Relaxed structures from a DFT study of an adlayer of atomic F on Si-terminated C49-TiSi2(021) (axes a < c < b)

They can include metastable forms and reference structures, such as a clean host or a free molecule. Learned potentials proposed many of the starting structures, and made any amorphous part.

A slab (F20Si60Ti30), relaxed in rev-vdW-DF2 with the first 50 atoms held:
110
Lattice="11.7086 0 0 -1.6479 11.592 0 0 0 25" pbc="T T F"
Si 1.822 2.099 6
Si 10.859 4.418 6
Si 8.188 6.736 6
Si 5.517 9.055 6
Si 2.845 11.373 6
Si 8.806 2.053 6.371
Si 6.135 4.371 6.371
Si 3.464 6.689 6.371
Si 0.793 9.008 6.371
Si 9.83 11.326 6.371
Ti 7.108 0.096 7.026
Ti 4.437 2.414 7.026
Ti 1.766 4.732 7.026
Ti -0.906 7.051 7.026
Ti 8.132 9.369 7.026
Ti 11.299 2.226 7.299
Ti 8.627 4.544 7.299
Ti 5.956 6.863 7.299
Ti 3.285 9.181 7.299
Ti 0.614 11.499 7.299
Si 9.6 0.269 7.954
Si 6.929 2.587 7.954
Si 4.258 4.906 7.954
Si 1.586 7.224 7.954
Si -1.085 9.543 7.954
Si 4.876 0.222 8.325
Si 2.205 2.541 8.325
Si -0.466 4.859 8.325
Si 8.571 7.177 8.325
Si 5.9 9.496 8.325
Si 0.732 0.844 9.162
Si 9.77 3.162 9.162
Si 7.098 5.481 9.162
Si 4.427 7.799 9.162
Si 1.756 10.117 9.162
Si 7.717 0.797 9.533
Si 5.045 3.115 9.533
Si 2.374 5.434 9.533
Si -0.297 7.752 9.533
Si 8.74 10.07 9.533
Ti 3.347 1.158 10.188
Ti 0.676 3.477 10.188
Ti 9.713 5.795 10.188
Ti 7.042 8.114 10.188
Ti 4.371 10.432 10.188
Ti 10.209 0.97 10.46
Ti 7.538 3.289 10.46
Ti 4.866 5.607 10.46
Ti 2.195 7.926 10.46
Ti -0.476 10.244 10.46
Si 5.863 1.344 11.132
Si 3.169 3.688 11.127
Si 0.515 5.972 11.125
Si 9.534 8.316 11.117
Si 6.871 10.628 11.12
Si 7.466 5.896 11.432
Si 2.148 10.557 11.435
Si 1.068 1.275 11.477
Si 10.108 3.544 11.457
Si 4.77 8.182 11.459
Si 0.72 8.882 12.288
Si 6.041 4.244 12.377
Si 8.672 1.956 12.524
Si 3.382 6.559 12.545
Si 9.746 11.246 12.51
Si 3.887 1.828 12.68
Si 1.285 4.149 12.843
Si 10.267 6.478 12.75
Si 7.636 8.811 12.801
Si 4.977 11.07 12.828
Ti 8.55 4.517 13.188
Ti 5.957 6.753 13.231
Ti 3.204 9.13 13.192
Ti 0.592 11.402 13.216
Ti 11.197 2.204 13.309
Ti 1.018 6.726 13.631
Ti 10.293 8.985 13.574
Ti 7.477 11.253 13.606
Ti 6.347 2.049 13.688
Ti 3.845 4.293 13.704
Si 4.585 0.005 14.085
Si 1.936 2.154 14.205
Si 10.974 4.642 14.154
Si 8.348 7.014 14.179
Si 5.563 9.102 14.25
F 5.498 3.59 15.117
F 0.027 8.145 15.073
F 2.326 8.901 15.14
F 7.846 4.471 15.238
Si 6.299 5.211 15.215
Si 0.847 9.783 15.152
F 5.238 0.805 15.402
F 2.82 2.944 15.398
F 7.502 2.078 15.515
F 1.717 6.361 15.545
Si 8.983 1.288 15.613
F 7.89 10.259 15.558
F 10.109 2.48 15.706
F -0.55 5.079 15.707
F 8.745 7.125 15.756
F 5.508 9.654 15.774
Si 9.544 10.076 15.844
Si 3.285 5.761 15.861
F 11.529 0.038 16.178
F 3.965 7.146 16.308
F 0.733 9.995 16.731
F 6.117 5.37 16.796
F 8.88 0.796 17.126
F 3.011 4.99 17.231
F 9.567 9.363 17.267

A slab (F20Si60Ti30), relaxed in rev-vdW-DF2 with the first 50 atoms held:
110
Lattice="11.7086 0 0 -1.6479 11.592 0 0 0 25" pbc="T T F"
Si 1.822 2.099 6
Si 10.859 4.418 6
Si 8.188 6.736 6
Si 5.517 9.055 6
Si 2.845 11.373 6
Si 8.806 2.053 6.371
Si 6.135 4.371 6.371
Si 3.464 6.689 6.371
Si 0.793 9.008 6.371
Si 9.83 11.326 6.371
Ti 7.108 0.096 7.026
Ti 4.437 2.414 7.026
Ti 1.766 4.732 7.026
Ti -0.906 7.051 7.026
Ti 8.132 9.369 7.026
Ti 11.299 2.226 7.299
Ti 8.627 4.544 7.299
Ti 5.956 6.863 7.299
Ti 3.285 9.181 7.299
Ti 0.614 11.499 7.299
Si 9.6 0.269 7.954
Si 6.929 2.587 7.954
Si 4.258 4.906 7.954
Si 1.586 7.224 7.954
Si -1.085 9.543 7.954
Si 4.876 0.222 8.325
Si 2.205 2.541 8.325
Si -0.466 4.859 8.325
Si 8.571 7.177 8.325
Si 5.9 9.496 8.325
Si 0.732 0.844 9.162
Si 9.77 3.162 9.162
Si 7.098 5.481 9.162
Si 4.427 7.799 9.162
Si 1.756 10.117 9.162
Si 7.717 0.797 9.533
Si 5.045 3.115 9.533
Si 2.374 5.434 9.533
Si -0.297 7.752 9.533
Si 8.74 10.07 9.533
Ti 3.347 1.158 10.188
Ti 0.676 3.477 10.188
Ti 9.713 5.795 10.188
Ti 7.042 8.114 10.188
Ti 4.371 10.432 10.188
Ti 10.209 0.97 10.46
Ti 7.538 3.289 10.46
Ti 4.866 5.607 10.46
Ti 2.195 7.926 10.46
Ti -0.476 10.244 10.46
Si 3.166 3.688 11.146
Si 9.56 8.29 11.124
Si 6.857 10.624 11.113
Si 5.834 1.353 11.162
Si 0.512 5.966 11.157
Si 1.131 1.3 11.468
Si 10.141 3.543 11.462
Si 7.492 5.906 11.456
Si 4.779 8.205 11.485
Si 2.104 10.524 11.469
Si 6.02 4.266 12.322
Si 9.742 11.202 12.297
Si 0.699 8.88 12.447
Si 8.716 1.934 12.498
Si 3.386 6.629 12.574
Si 3.88 1.876 12.704
Si 1.272 4.143 12.735
Si 7.636 8.78 12.661
Si 10.226 6.471 12.802
Si 4.962 11.138 12.853
Ti 8.58 4.458 13.192
Ti 11.277 2.115 13.279
Ti 6.025 6.782 13.29
Ti 3.211 9.182 13.3
Ti 0.531 11.455 13.279
Ti 10.118 9.079 13.601
Ti 7.576 11.265 13.596
Ti 6.384 2.106 13.656
Ti 3.832 4.384 13.668
Ti 1.014 6.611 13.677
Si 10.988 4.49 14.126
Si 4.556 0.114 14.167
Si 5.698 9.159 14.171
Si 8.326 7.011 14.511
Si 9.847 11.419 14.769
Si 1.651 1.907 14.886
F 7.644 4.068 15.017
F 2.785 3.179 15.121
F 5.34 3.507 15.109
Si 6.228 5.066 15.179
F 8.957 8.413 15.269
F -0.089 8.566 15.288
F 2.374 9.179 15.302
Si 0.859 9.999 15.3
F -0.065 5.415 15.358
F 6.551 9.914 15.392
F 1.932 6.763 15.541
F 7.177 1.68 15.563
F 4.889 0.403 15.733
Si 8.77 1.061 15.745
Si 3.388 5.934 15.825
F 8.859 6.117 15.779
F 9.562 2.424 16.098
F 4.239 7.215 16.316
F 9.859 11.273 16.39
F 1.442 1.751 16.473
F 6.207 5.192 16.769
F 0.804 10.35 16.847
F 8.6 0.345 17.159
F 3.016 5.154 17.167

A slab (F20Si60Ti30), relaxed in rev-vdW-DF2 with the first 50 atoms held:
110
Lattice="11.7086 0 0 -1.6479 11.592 0 0 0 25" pbc="T T F"
Si 1.822 2.099 6
Si 10.859 4.418 6
Si 8.188 6.736 6
Si 5.517 9.055 6
Si 2.845 11.373 6
Si 8.806 2.053 6.371
Si 6.135 4.371 6.371
Si 3.464 6.689 6.371
Si 0.793 9.008 6.371
Si 9.83 11.326 6.371
Ti 7.108 0.096 7.026
Ti 4.437 2.414 7.026
Ti 1.766 4.732 7.026
Ti -0.906 7.051 7.026
Ti 8.132 9.369 7.026
Ti 11.299 2.226 7.299
Ti 8.627 4.544 7.299
Ti 5.956 6.863 7.299
Ti 3.285 9.181 7.299
Ti 0.614 11.499 7.299
Si 9.6 0.269 7.954
Si 6.929 2.587 7.954
Si 4.258 4.906 7.954
Si 1.586 7.224 7.954
Si -1.085 9.543 7.954
Si 4.876 0.222 8.325
Si 2.205 2.541 8.325
Si -0.466 4.859 8.325
Si 8.571 7.177 8.325
Si 5.9 9.496 8.325
Si 0.732 0.844 9.162
Si 9.77 3.162 9.162
Si 7.098 5.481 9.162
Si 4.427 7.799 9.162
Si 1.756 10.117 9.162
Si 7.717 0.797 9.533
Si 5.045 3.115 9.533
Si 2.374 5.434 9.533
Si -0.297 7.752 9.533
Si 8.74 10.07 9.533
Ti 3.347 1.158 10.188
Ti 0.676 3.477 10.188
Ti 9.713 5.795 10.188
Ti 7.042 8.114 10.188
Ti 4.371 10.432 10.188
Ti 10.209 0.97 10.46
Ti 7.538 3.289 10.46
Ti 4.866 5.607 10.46
Ti 2.195 7.926 10.46
Ti -0.476 10.244 10.46
Si 3.203 3.648 11.135
Si 0.496 5.996 11.124
Si 9.557 8.295 11.114
Si 6.862 10.624 11.097
Si 5.848 1.353 11.152
Si 7.471 5.833 11.45
Si 1.103 1.266 11.452
Si 10.146 3.596 11.455
Si 4.788 8.254 11.46
Si 2.088 10.525 11.505
Si 8.699 1.942 12.315
Si 3.349 6.578 12.301
Si 9.665 11.219 12.337
Si 0.692 8.892 12.499
Si 6.089 4.252 12.579
Si 1.269 4.166 12.731
Si 7.633 8.865 12.686
Si 4.966 11.041 12.702
Si 3.974 1.819 12.842
Si 10.291 6.487 12.812
Ti 11.242 2.126 13.235
Ti 5.967 6.831 13.16
Ti 8.606 4.464 13.3
Ti 0.461 11.471 13.292
Ti 3.226 9.082 13.366
Ti 3.763 4.465 13.589
Ti 1.215 6.626 13.6
Ti 10.088 9.043 13.573
Ti 7.415 11.382 13.565
Ti 6.579 1.933 13.715
Si 1.92 2.367 14.177
Si -0.629 4.567 14.178
Si 5.68 9.165 14.197
Si 8.295 6.983 14.324
Si 3.01 11.404 14.331
Si 9.296 2.541 14.873
Si 4.109 6.998 14.861
F -0.885 10.701 14.917
F 8.177 1.107 15.062
F 2.724 5.815 15.053
F 3.259 0.213 15.213
Si 11.448 0.576 15.165
F 9.133 8.175 15.28
F 5.714 0.507 15.407
F 8.668 5.711 15.352
F 0.794 7.541 15.421
F 8.501 11.076 15.385
F 4.397 3.984 15.529
F 6.178 9.777 15.625
F 2.147 2.699 15.743
F -0.21 4.99 15.689
Si 1.973 8.8 15.684
Si 5.934 3.329 15.88
F 6.63 4.654 16.444
F 4.631 6.863 16.372
F 0.897 9.778 16.358
F 9.37 2.774 16.466
F 0.143 0.816 16.682
F 2.683 8.28 17.02
F 5.59 2.49 17.197

A slab (F20Si60Ti30), relaxed in rev-vdW-DF2 with the first 50 atoms held:
110
Lattice="11.7086 0 0 -1.6479 11.592 0 0 0 25" pbc="T T F"
Si 1.822 2.099 6
Si 10.859 4.418 6
Si 8.188 6.736 6
Si 5.517 9.055 6
Si 2.845 11.373 6
Si 8.806 2.053 6.371
Si 6.135 4.371 6.371
Si 3.464 6.689 6.371
Si 0.793 9.008 6.371
Si 9.83 11.326 6.371
Ti 7.108 0.096 7.026
Ti 4.437 2.414 7.026
Ti 1.766 4.732 7.026
Ti -0.906 7.051 7.026
Ti 8.132 9.369 7.026
Ti 11.299 2.226 7.299
Ti 8.627 4.544 7.299
Ti 5.956 6.863 7.299
Ti 3.285 9.181 7.299
Ti 0.614 11.499 7.299
Si 9.6 0.269 7.954
Si 6.929 2.587 7.954
Si 4.258 4.906 7.954
Si 1.586 7.224 7.954
Si -1.085 9.543 7.954
Si 4.876 0.222 8.325
Si 2.205 2.541 8.325
Si -0.466 4.859 8.325
Si 8.571 7.177 8.325
Si 5.9 9.496 8.325
Si 0.732 0.844 9.162
Si 9.77 3.162 9.162
Si 7.098 5.481 9.162
Si 4.427 7.799 9.162
Si 1.756 10.117 9.162
Si 7.717 0.797 9.533
Si 5.045 3.115 9.533
Si 2.374 5.434 9.533
Si -0.297 7.752 9.533
Si 8.74 10.07 9.533
Ti 3.347 1.158 10.188
Ti 0.676 3.477 10.188
Ti 9.713 5.795 10.188
Ti 7.042 8.114 10.188
Ti 4.371 10.432 10.188
Ti 10.209 0.97 10.46
Ti 7.538 3.289 10.46
Ti 4.866 5.607 10.46
Ti 2.195 7.926 10.46
Ti -0.476 10.244 10.46
Si 5.858 1.355 11.123
Si 0.535 5.956 11.125
Si 9.532 8.306 11.097
Si 6.867 10.626 11.101
Si 3.163 3.693 11.153
Si 2.106 10.541 11.446
Si 1.077 1.291 11.474
Si 10.128 3.537 11.466
Si 7.468 5.9 11.45
Si 4.774 8.168 11.484
Si 9.709 11.166 12.295
Si 6.027 4.246 12.365
Si 0.658 8.9 12.385
Si 8.721 1.938 12.512
Si 3.396 6.564 12.563
Si 3.933 1.848 12.666
Si 10.319 6.487 12.709
Si 7.552 8.776 12.743
Si 4.977 11.171 12.733
Si 1.311 4.1 12.875
Ti 8.569 4.502 13.192
Ti 3.217 9.189 13.219
Ti 11.215 2.146 13.342
Ti 5.95 6.701 13.339
Ti 0.531 11.43 13.255
Ti 1.069 6.709 13.583
Ti 10.103 9 13.596
Ti 7.554 11.252 13.608
Ti 6.41 2.056 13.659
Ti 3.835 4.277 13.735
Si 4.59 0.029 14.107
Si 10.96 4.638 14.143
Si 8.384 6.962 14.059
Si 5.597 9.226 14.242
Si 1.979 2.052 14.427
Si 9.92 11.316 14.744
F 5.529 3.475 15.171
F 7.852 4.256 15.225
Si 6.337 5.034 15.221
F -0.132 8.505 15.238
F 2.308 8.916 15.186
Si 0.887 9.901 15.218
F 5.681 7.874 15.262
F 6.427 10.196 15.334
F 0.669 2.466 15.399
F 3.116 2.787 15.396
F 9.034 7.776 15.373
F 7.382 1.764 15.535
F 1.568 6.433 15.522
F 5.06 0.539 15.592
Si 8.97 1.157 15.694
F -0.624 5.055 15.704
Si 3.028 5.599 15.947
F 9.78 2.528 15.959
F 0.016 0.002 16.343
F 3.734 6.835 16.679
F 6.218 5.319 16.786
F 0.907 10.247 16.772
F 8.853 0.49 17.136
F 2.457 4.707 17.145

A slab (F25Si60Ti30), relaxed in rev-vdW-DF2 with the first 50 atoms held:
115
Lattice="11.7086 0 0 -1.6479 11.592 0 0 0 25" pbc="T T F"
Si 1.822 2.099 6
Si 10.859 4.418 6
Si 8.188 6.736 6
Si 5.517 9.055 6
Si 2.845 11.373 6
Si 8.806 2.053 6.371
Si 6.135 4.371 6.371
Si 3.464 6.689 6.371
Si 0.793 9.008 6.371
Si 9.83 11.326 6.371
Ti 7.108 0.096 7.026
Ti 4.437 2.414 7.026
Ti 1.766 4.732 7.026
Ti -0.906 7.051 7.026
Ti 8.132 9.369 7.026
Ti 11.299 2.226 7.299
Ti 8.627 4.544 7.299
Ti 5.956 6.863 7.299
Ti 3.285 9.181 7.299
Ti 0.614 11.499 7.299
Si 9.6 0.269 7.954
Si 6.929 2.587 7.954
Si 4.258 4.906 7.954
Si 1.586 7.224 7.954
Si -1.085 9.543 7.954
Si 4.876 0.222 8.325
Si 2.205 2.541 8.325
Si -0.466 4.859 8.325
Si 8.571 7.177 8.325
Si 5.9 9.496 8.325
Si 0.732 0.844 9.162
Si 9.77 3.162 9.162
Si 7.098 5.481 9.162
Si 4.427 7.799 9.162
Si 1.756 10.117 9.162
Si 7.717 0.797 9.533
Si 5.045 3.115 9.533
Si 2.374 5.434 9.533
Si -0.297 7.752 9.533
Si 8.74 10.07 9.533
Ti 3.347 1.158 10.188
Ti 0.676 3.477 10.188
Ti 9.713 5.795 10.188
Ti 7.042 8.114 10.188
Ti 4.371 10.432 10.188
Ti 10.209 0.97 10.46
Ti 7.538 3.289 10.46
Ti 4.866 5.607 10.46
Ti 2.195 7.926 10.46
Ti -0.476 10.244 10.46
Si 9.548 8.274 11.121
Si 6.861 10.589 11.148
Si 5.816 1.347 11.161
Si 3.188 3.638 11.151
Si 0.48 5.985 11.177
Si 10.119 3.589 11.477
Si 7.472 5.955 11.534
Si 4.784 8.182 11.473
Si 2.104 10.55 11.487
Si 1.198 1.312 11.552
Si 9.744 11.209 12.258
Si 5.961 4.279 12.384
Si 3.352 6.571 12.443
Si 8.744 1.967 12.481
Si 0.731 8.904 12.53
Si 1.268 4.108 12.61
Si 3.942 1.874 12.704
Si 7.685 8.791 12.731
Si 10.274 6.484 12.758
Si 4.978 11.168 12.756
Ti 3.247 9.132 13.231
Ti 11.251 2.155 13.294
Ti 8.534 4.476 13.287
Ti 5.843 6.774 13.429
Ti 0.642 11.437 13.449
Ti 10.106 9.096 13.55
Ti 7.572 11.283 13.522
Ti 6.534 2.032 13.604
Ti 3.63 4.341 13.625
Ti 1.117 6.595 13.68
Si 5.724 9.271 14.054
Si 11.034 4.521 14.186
F 2.511 11.115 14.514
Si 9.809 11.407 14.689
F 7.204 3.805 15.008
F 7.558 6.979 14.999
F 9.581 4.631 15.104
F 2.212 1.033 15.249
F 2.402 3.464 15.194
F 2.816 6.056 15.202
Si 5.268 0.648 15.338
Si 1.137 2.34 15.267
Si 6.029 5.076 15.318
F 0.268 5.299 15.325
Si 4.14 7.166 15.303
F 3.146 8.545 15.258
F 4.771 3.991 15.471
F 0.75 7.698 15.522
Si 8.907 7.94 15.528
F 7.065 11.459 15.625
Si 8.073 1.418 15.697
Si -0.24 9.05 15.742
F 5.871 9.243 15.669
F 9.484 2.205 15.85
F 0.89 10.174 15.979
F 4.25 11.059 16.221
F 9.976 11.534 16.311
F 4.372 1.416 16.415
F 9.586 6.762 16.381
F 8.205 8.861 16.623
F 0.778 2.526 16.803
F 6.464 5.295 16.829
F 4.347 7.106 16.881
F 7.474 1.556 17.172
F -0.731 8.842 17.247

A slab (F25Si60Ti30), relaxed in rev-vdW-DF2 with the first 50 atoms held:
115
Lattice="11.7086 0 0 -1.6479 11.592 0 0 0 25" pbc="T T F"
Si 1.822 2.099 6
Si 10.859 4.418 6
Si 8.188 6.736 6
Si 5.517 9.055 6
Si 2.845 11.373 6
Si 8.806 2.053 6.371
Si 6.135 4.371 6.371
Si 3.464 6.689 6.371
Si 0.793 9.008 6.371
Si 9.83 11.326 6.371
Ti 7.108 0.096 7.026
Ti 4.437 2.414 7.026
Ti 1.766 4.732 7.026
Ti -0.906 7.051 7.026
Ti 8.132 9.369 7.026
Ti 11.299 2.226 7.299
Ti 8.627 4.544 7.299
Ti 5.956 6.863 7.299
Ti 3.285 9.181 7.299
Ti 0.614 11.499 7.299
Si 9.6 0.269 7.954
Si 6.929 2.587 7.954
Si 4.258 4.906 7.954
Si 1.586 7.224 7.954
Si -1.085 9.543 7.954
Si 4.876 0.222 8.325
Si 2.205 2.541 8.325
Si -0.466 4.859 8.325
Si 8.571 7.177 8.325
Si 5.9 9.496 8.325
Si 0.732 0.844 9.162
Si 9.77 3.162 9.162
Si 7.098 5.481 9.162
Si 4.427 7.799 9.162
Si 1.756 10.117 9.162
Si 7.717 0.797 9.533
Si 5.045 3.115 9.533
Si 2.374 5.434 9.533
Si -0.297 7.752 9.533
Si 8.74 10.07 9.533
Ti 3.347 1.158 10.188
Ti 0.676 3.477 10.188
Ti 9.713 5.795 10.188
Ti 7.042 8.114 10.188
Ti 4.371 10.432 10.188
Ti 10.209 0.97 10.46
Ti 7.538 3.289 10.46
Ti 4.866 5.607 10.46
Ti 2.195 7.926 10.46
Ti -0.476 10.244 10.46
Si 5.806 1.362 11.136
Si 3.192 3.641 11.133
Si 9.555 8.267 11.125
Si 6.863 10.592 11.127
Si 0.472 5.987 11.183
Si 1.182 1.318 11.549
Si 10.14 3.591 11.501
Si 4.772 8.19 11.468
Si 2.091 10.557 11.484
Si 7.508 5.977 11.575
Si 9.748 11.216 12.258
Si 8.713 1.939 12.407
Si 6.04 4.331 12.416
Si 3.343 6.58 12.474
Si 0.715 8.915 12.543
Si 1.291 4.109 12.609
Si 3.931 1.856 12.666
Si 7.667 8.784 12.704
Si 4.979 11.223 12.72
Si 10.24 6.465 12.795
Ti 3.243 9.166 13.217
Ti 11.236 2.13 13.359
Ti 8.55 4.451 13.386
Ti 5.789 6.871 13.451
Ti 7.603 11.268 13.508
Ti 0.651 11.445 13.456
Ti 6.444 2.091 13.57
Ti 3.704 4.311 13.567
Ti 10.061 9.09 13.562
Ti 1.094 6.585 13.683
Si 5.703 9.36 14.007
Si -0.573 4.486 14.207
F 2.559 11.104 14.567
Si 9.898 11.346 14.693
F 7.936 2.488 15.144
Si 1.252 2.369 15.236
F 2.584 3.458 15.159
F 5.213 3.645 15.198
F 9.781 4.62 15.207
F 7.269 7.273 15.151
F 3.043 8.632 15.226
F 2.276 1.028 15.255
Si 9.562 1.875 15.321
F 7.49 4.803 15.28
F 0.435 5.237 15.327
Si 4.122 7.322 15.344
Si 5.302 0.626 15.404
Si 5.899 5.182 15.41
F 2.914 6.139 15.37
F 8.842 0.331 15.476
F 0.718 7.649 15.516
Si 8.773 8.049 15.56
F 6.075 9.62 15.556
Si -0.277 8.995 15.745
F 0.846 10.138 15.946
F 10.012 11.536 16.319
F 9.358 6.787 16.363
F 4.315 11.127 16.363
F 4.386 1.419 16.453
F 8.261 9.028 16.713
F 0.948 2.586 16.781
F 9.763 2.252 16.851
F 4.445 7.531 16.887
F 5.767 5.262 16.99
F -0.719 8.762 17.26

A slab (F25Si60Ti30), relaxed in rev-vdW-DF2 with the first 50 atoms held:
115
Lattice="11.7086 0 0 -1.6479 11.592 0 0 0 25" pbc="T T F"
Si 1.822 2.099 6
Si 10.859 4.418 6
Si 8.188 6.736 6
Si 5.517 9.055 6
Si 2.845 11.373 6
Si 8.806 2.053 6.371
Si 6.135 4.371 6.371
Si 3.464 6.689 6.371
Si 0.793 9.008 6.371
Si 9.83 11.326 6.371
Ti 7.108 0.096 7.026
Ti 4.437 2.414 7.026
Ti 1.766 4.732 7.026
Ti -0.906 7.051 7.026
Ti 8.132 9.369 7.026
Ti 11.299 2.226 7.299
Ti 8.627 4.544 7.299
Ti 5.956 6.863 7.299
Ti 3.285 9.181 7.299
Ti 0.614 11.499 7.299
Si 9.6 0.269 7.954
Si 6.929 2.587 7.954
Si 4.258 4.906 7.954
Si 1.586 7.224 7.954
Si -1.085 9.543 7.954
Si 4.876 0.222 8.325
Si 2.205 2.541 8.325
Si -0.466 4.859 8.325
Si 8.571 7.177 8.325
Si 5.9 9.496 8.325
Si 0.732 0.844 9.162
Si 9.77 3.162 9.162
Si 7.098 5.481 9.162
Si 4.427 7.799 9.162
Si 1.756 10.117 9.162
Si 7.717 0.797 9.533
Si 5.045 3.115 9.533
Si 2.374 5.434 9.533
Si -0.297 7.752 9.533
Si 8.74 10.07 9.533
Ti 3.347 1.158 10.188
Ti 0.676 3.477 10.188
Ti 9.713 5.795 10.188
Ti 7.042 8.114 10.188
Ti 4.371 10.432 10.188
Ti 10.209 0.97 10.46
Ti 7.538 3.289 10.46
Ti 4.866 5.607 10.46
Ti 2.195 7.926 10.46
Ti -0.476 10.244 10.46
Si 5.81 1.352 11.147
Si 9.551 8.262 11.11
Si 6.867 10.591 11.134
Si 3.182 3.633 11.155
Si 0.495 5.976 11.172
Si 10.148 3.596 11.511
Si 7.446 5.941 11.499
Si 4.79 8.184 11.486
Si 2.103 10.544 11.485
Si 1.164 1.312 11.566
Si 9.723 11.198 12.296
Si 8.74 1.966 12.419
Si 5.952 4.266 12.391
Si 3.347 6.572 12.471
Si 1.26 4.075 12.63
Si 0.735 8.899 12.552
Si 3.953 1.868 12.698
Si 10.309 6.459 12.726
Si 7.679 8.764 12.693
Si 4.963 11.153 12.665
Ti 8.487 4.5 13.271
Ti 3.269 9.162 13.257
Ti 11.198 2.074 13.424
Ti 0.652 11.434 13.43
Ti 5.857 6.778 13.452
Ti 10.086 9.028 13.546
Ti 6.535 2.015 13.574
Ti 3.625 4.33 13.639
Ti 7.507 11.292 13.552
Ti 1.094 6.565 13.699
Si 5.756 9.285 14.035
Si 11.05 4.451 14.204
F 2.568 11.051 14.53
F 7.803 6.459 14.688
Si 9.842 11.26 14.722
F 7.165 3.736 14.99
F 9.579 4.673 15.039
F 8.12 1.312 15.121
F 2.321 1.006 15.215
F 2.415 3.441 15.209
F 6.571 10.24 15.177
Si 1.196 2.27 15.271
Si 6.024 5.02 15.319
F 2.887 6.024 15.264
Si 4.183 7.166 15.308
F 3.127 8.496 15.262
Si 5.319 0.572 15.381
F 0.28 5.217 15.352
Si 8.894 7.71 15.409
F 4.761 3.952 15.499
F 0.714 7.607 15.541
Si 9.698 1.761 15.72
Si -0.251 8.988 15.743
F 0.945 10.044 15.966
F 4.387 10.986 16.211
F -1.337 11.347 16.275
F 9.63 6.696 16.406
F 7.766 8.348 16.352
F 4.431 1.259 16.522
F 9.321 2.943 16.727
F 9.736 0.542 16.77
F 0.873 2.4 16.829
F 6.498 5.269 16.813
F 4.452 7.193 16.88
F -0.784 8.802 17.236

A slab (F30Si60Ti30), relaxed in rev-vdW-DF2 with the first 50 atoms held:
120
Lattice="11.7086 0 0 -1.6479 11.592 0 0 0 25" pbc="T T F"
Si 1.822 2.099 6
Si 10.859 4.418 6
Si 8.188 6.736 6
Si 5.517 9.055 6
Si 2.845 11.373 6
Si 8.806 2.053 6.371
Si 6.135 4.371 6.371
Si 3.464 6.689 6.371
Si 0.793 9.008 6.371
Si 9.83 11.326 6.371
Ti 7.108 0.096 7.026
Ti 4.437 2.414 7.026
Ti 1.766 4.732 7.026
Ti -0.906 7.051 7.026
Ti 8.132 9.369 7.026
Ti 11.299 2.226 7.299
Ti 8.627 4.544 7.299
Ti 5.956 6.863 7.299
Ti 3.285 9.181 7.299
Ti 0.614 11.499 7.299
Si 9.6 0.269 7.954
Si 6.929 2.587 7.954
Si 4.258 4.906 7.954
Si 1.586 7.224 7.954
Si -1.085 9.543 7.954
Si 4.876 0.222 8.325
Si 2.205 2.541 8.325
Si -0.466 4.859 8.325
Si 8.571 7.177 8.325
Si 5.9 9.496 8.325
Si 0.732 0.844 9.162
Si 9.77 3.162 9.162
Si 7.098 5.481 9.162
Si 4.427 7.799 9.162
Si 1.756 10.117 9.162
Si 7.717 0.797 9.533
Si 5.045 3.115 9.533
Si 2.374 5.434 9.533
Si -0.297 7.752 9.533
Si 8.74 10.07 9.533
Ti 3.347 1.158 10.188
Ti 0.676 3.477 10.188
Ti 9.713 5.795 10.188
Ti 7.042 8.114 10.188
Ti 4.371 10.432 10.188
Ti 10.209 0.97 10.46
Ti 7.538 3.289 10.46
Ti 4.866 5.607 10.46
Ti 2.195 7.926 10.46
Ti -0.476 10.244 10.46
Si 5.826 1.302 11.19
Si 3.197 3.638 11.197
Si 0.507 5.953 11.172
Si 9.523 8.289 11.185
Si 6.85 10.573 11.172
Si 10.16 3.563 11.446
Si 1.061 1.287 11.47
Si 4.815 8.244 11.488
Si 2.131 10.583 11.55
Si 7.482 5.915 11.571
Si 8.71 1.926 12.413
Si 3.369 6.561 12.394
Si 0.634 8.953 12.411
Si 6.151 4.255 12.626
Si 9.72 11.236 12.551
Si 3.939 1.811 12.685
Si 1.344 4.176 12.68
Si 10.342 6.511 12.655
Si 7.627 8.765 12.712
Si 4.939 11.031 12.668
Ti 11.287 2.235 13.324
Ti 8.745 4.426 13.305
Ti 3.235 9.072 13.284
Ti 0.471 11.537 13.281
Ti 5.827 6.864 13.357
Ti 1.197 6.694 13.61
Ti 7.377 11.306 13.612
Ti 6.371 1.801 13.696
Ti 3.852 4.347 13.706
Ti 10.125 8.916 13.739
F 10.637 4.08 14.354
F 1.463 1.82 14.649
F 5.096 8.53 14.718
F 8.878 5.678 14.92
F 7.014 6.98 14.985
F 1.614 8.413 14.955
F 3.337 10.113 14.976
F 1.428 11.358 14.971
F 8.485 3.307 15.175
F 4.459 6.044 15.206
Si 4.747 0.216 15.335
F 10.506 1.876 15.276
Si -0.054 5.213 15.264
Si 8.677 7.334 15.316
Si 6.122 9.829 15.296
Si 8.824 1.688 15.451
Si 2.482 2.934 15.572
F 3.82 1.799 15.731
F 8.225 11.152 15.745
F 6.322 2.384 15.791
F 0.739 3.855 15.83
Si 2.84 6.354 15.804
Si 0.115 8.64 15.813
Si 9.713 10.342 15.848
Si 5.416 3.83 15.888
F 0.545 0.06 16.095
F 6.619 4.835 16.213
F 7.045 8.95 16.299
F 5.297 10.572 16.447
F 10.716 5.311 16.548
F 3.256 7.678 16.607
F 0.617 9.809 16.784
F 4.753 0.001 16.914
F 8.734 7.129 16.89
F 0.291 7.419 16.855
F 8.687 1.614 17.029
F 2.702 5.319 17.023
F 2.127 2.563 17.087
F 4.776 3.645 17.341
F 9.56 9.719 17.314
